Relaxed structures: BaTiO3/LaScO3 on KNbO3(001)

Each layer is strained to the substrate's lattice, and an alloy is one ordered cell. In a superlattice, the layers' middles were held while the interfaces relaxed.

A superlattice of the two layers (Ba11La13O72Sc13Ti11), relaxed in r2SCAN:
120
Lattice="5.652 0 0 0 5.652 0 0 0 48.5921" pbc="T T T"
O 4.252 1.339 0.026
O 4.333 4.244 0.02
O 0.11 5.644 1.939
Ba 2.836 0.024 1.989
Ba 5.636 2.85 1.992
O 2.74 2.804 2.057
Ti 0.018 0.103 3.995
O 1.397 1.354 4.014
O 4.276 1.353 3.952
Ti 2.81 2.937 3.969
O 1.42 4.193 4.014
O 4.218 4.194 3.955
Ba 2.832 0.018 6
O 2.835 2.811 6.009
Ba 5.647 2.844 6
O 5.643 5.64 5.985
Ti 0 0 7.985
O 1.413 1.413 7.985
O 4.239 1.413 7.985
Ti 2.826 2.826 7.985
O 1.413 4.239 7.985
O 4.239 4.239 7.985
O 0 0 9.981
Ba 2.826 0 9.981
Ba 0 2.826 9.981
O 2.826 2.826 9.981
Ti 0 0 11.977
O 1.413 1.413 11.977
O 4.239 1.413 11.977
Ti 2.826 2.826 11.977
O 1.413 4.239 11.977
O 4.239 4.239 11.977
O 0 0 13.973
Ba 2.826 0 13.973
Ba 0 2.826 13.973
O 2.826 2.826 13.973
O 1.35 1.393 15.973
O 4.182 1.437 15.992
Ti 2.926 2.828 15.982
O 4.183 4.219 15.987
O 1.353 4.262 15.964
Ti 0.104 5.65 15.972
Ba 2.849 0.009 17.959
Ba 0.032 2.833 17.973
O 2.753 2.836 17.961
O 0.002 5.636 17.984
O 4.201 1.431 19.89
Ti 0.066 0.029 19.988
Ti 2.93 2.857 19.988
O 4.146 4.257 19.96
O 1.394 1.354 20.071
O 1.391 4.285 20.098
O 5.358 0.012 21.891
O 2.946 2.678 21.885
La 2.886 0.126 21.957
Ba 0.034 2.876 21.993
O 1.815 4.589 23.642
O 1.173 1.663 23.907
Sc 2.81 2.809 24.048
Sc 0.075 5.615 24.043
O 3.989 1.111 24.247
O 4.528 3.959 24.403
La 2.9 5.448 26.006
O 0.51 0.076 26.079
La 5.638 2.597 26.063
O 2.341 3.014 26.073
O 3.993 1.152 27.647
O 4.515 3.966 27.706
Sc 2.85 2.833 28.114
Sc 0.001 5.641 28.111
O 1.165 1.673 28.507
O 1.673 4.491 28.552
La 0.069 3.044 30.145
La 2.768 0.216 30.153
O 3.371 2.663 30.158
O 5.114 5.503 30.159
O 1.158 1.672 31.776
O 1.668 4.498 31.776
Sc 0 0 32.202
Sc 2.826 2.826 32.202
O 3.984 1.154 32.627
O 4.494 3.98 32.627
O 0.538 0.154 34.25
La 5.593 2.608 34.25
O 2.288 2.98 34.25
La 2.885 5.434 34.25
O 3.984 1.154 35.874
O 4.494 3.98 35.874
Sc 0 0 36.299
Sc 2.826 2.826 36.299
O 1.158 1.672 36.725
O 1.668 4.498 36.725
La 2.767 0.218 38.348
O 3.364 2.672 38.348
La 0.059 3.044 38.348
O 5.114 5.498 38.348
O 1.158 1.669 39.971
O 1.666 4.497 39.97
Sc 2.826 2.824 40.392
Sc 5.649 5.65 40.394
O 3.984 1.154 40.83
O 4.492 3.98 40.832
O 0.529 0.148 42.444
O 2.289 2.978 42.438
La 2.882 5.426 42.45
La 5.589 2.599 42.455
O 3.949 1.113 44.11
O 4.522 3.943 44.125
Sc 2.798 2.81 44.479
Sc 0.018 5.639 44.486
O 1.099 1.716 44.879
O 1.715 4.541 44.887
O 3.263 2.702 46.496
O 5.228 5.567 46.538
La 2.804 0.144 46.562
La 5.644 2.965 46.565
O 1.315 1.435 48.205
O 1.425 4.355 48.203
Ti 5.587 0.032 48.535
Sc 2.833 2.863 48.527
